Relaxed structures: In0.75Al0.25As/In0.1875Al0.0625Ga0.75Sb on In0.75Al0.25As(001)

Each layer is strained to the substrate's lattice, and an alloy is one quasirandom cell.

Bulk In0.1875Al0.0625Ga0.75Sb, strained in its (001) plane (1 Al, 12 Ga, 3 In and 16 Sb atoms), relaxed in r2SCAN+rVV10:
32
Lattice="8.4584 0 0 0 8.4584 0 0 0 12.7688" pbc="T T T"
In 0.023 0.009 0.778
Ga 4.203 0.014 0.78
Ga 0.027 4.212 0.762
Ga 4.213 4.217 0.775
Sb 6.341 4.152 2.279
Sb 6.252 0.091 2.389
Sb 2.133 4.229 2.37
Sb 2.203 8.453 2.48
Ga 2.154 2.145 3.986
Ga 6.298 2.157 3.977
Ga 2.169 6.308 3.994
In 6.312 6.315 3.988
Sb 8.452 2.195 5.48
Sb 4.228 2.133 5.613
Sb 0.097 6.259 5.576
Sb 4.155 6.339 5.704
In 0.009 0.024 7.197
Ga 4.212 0.027 7.22
Al 0.012 4.202 7.196
Ga 4.214 4.212 7.213
Sb 2.13 4.211 8.784
Sb 6.324 4.226 8.765
Sb 2.192 0.01 8.883
Sb 6.259 0.001 8.863
Ga 2.149 2.144 10.379
Ga 6.3 2.145 10.381
Ga 2.151 6.308 10.378
Ga 6.303 6.31 10.379
Sb 0.009 2.193 11.867
Sb 0.001 6.258 11.886
Sb 4.21 2.126 11.98
Sb 4.226 6.333 11.999

A superlattice of the two layers (6 Al, 24 As, 18 Ga, 24 In and 24 Sb atoms), relaxed in r2SCAN:
96
Lattice="8.4584 0 0 0 8.4584 0 0 0 37.0785" pbc="T T T"
In 0.025 0.031 0.736
In 4.21 0.029 0.665
In 0.019 4.206 0.734
Al 4.205 4.208 0.76
As 6.237 4.227 2.147
As 6.317 0.001 2.21
As 2.22 4.216 2.206
As 2.147 0.01 2.269
In 6.279 2.127 3.733
In 6.282 6.331 3.735
In 2.181 2.126 3.787
In 2.182 6.33 3.789
As 8.444 2.123 5.189
As 8.438 6.337 5.215
As 4.247 2.115 5.405
As 4.261 6.343 5.429
Al 4.252 0.016 6.743
In 8.428 0.017 6.735
Al 4.253 4.214 6.738
In 8.428 4.215 6.733
As 2.221 0 8.12
As 2.214 4.229 8.099
As 6.228 0.1 8.218
As 6.236 4.13 8.198
Al 6.288 2.128 9.648
In 6.288 6.334 9.646
In 2.17 2.126 9.654
In 2.178 6.332 9.652
As 8.355 2.113 11.005
As 0 6.349 11.097
As 4.337 2.202 11.169
As 4.238 6.258 11.265
In 8.432 0.025 12.606
Al 4.255 4.208 12.613
In 8.432 4.207 12.598
In 4.258 0.023 12.668
As 2.221 4.213 13.996
As 2.097 0.008 14.14
As 6.234 4.224 14.068
As 6.365 0.001 14.213
In 2.148 2.158 15.617
In 2.149 6.294 15.616
In 6.312 2.159 15.688
In 6.315 6.295 15.682
As 0.032 2.238 17.145
As 4.196 2.111 17.247
As 0.023 6.214 17.161
As 4.21 6.346 17.262
In 0.035 0.007 18.549
Ga 4.198 0.011 18.604
Ga 0.035 4.214 18.601
Ga 4.203 4.218 18.58
Sb 6.332 4.156 20.083
Sb 6.269 0.088 20.174
Sb 2.139 4.228 20.193
Sb 2.192 8.451 20.285
Ga 2.152 2.14 21.786
Ga 6.298 2.153 21.761
Ga 2.17 6.311 21.794
In 6.315 6.32 21.78
Sb 8.447 2.195 23.267
Sb 4.231 2.127 23.397
Sb 0.096 6.259 23.367
Sb 4.158 6.342 23.491
In 0.006 0.026 24.979
Ga 4.214 0.027 25
Al 0.009 4.201 24.977
Ga 4.216 4.21 24.989
Sb 6.325 4.224 26.54
Sb 6.256 0 26.638
Sb 2.129 4.21 26.555
Sb 2.194 0.011 26.653
Ga 2.151 2.143 28.147
Ga 6.301 2.143 28.148
Ga 2.151 6.309 28.142
Ga 6.302 6.31 28.146
Sb 0.009 2.178 29.624
Sb 0 6.27 29.64
Sb 4.212 2.133 29.741
Sb 4.224 6.326 29.758
In 0.02 0.006 31.322
Ga 4.204 0.013 31.288
Ga 0.024 4.212 31.254
Ga 4.213 4.217 31.313
Sb 6.363 4.16 32.788
Sb 6.235 0.09 32.911
Sb 2.104 4.227 32.87
Sb 2.219 8.453 32.994
Ga 2.143 2.151 34.485
Ga 6.309 2.167 34.481
Ga 2.158 6.3 34.49
In 6.321 6.313 34.507
Sb 8.454 2.119 35.985
Sb 4.225 2.241 36.077
Sb 0.105 6.348 36.085
Sb 4.141 6.226 36.176
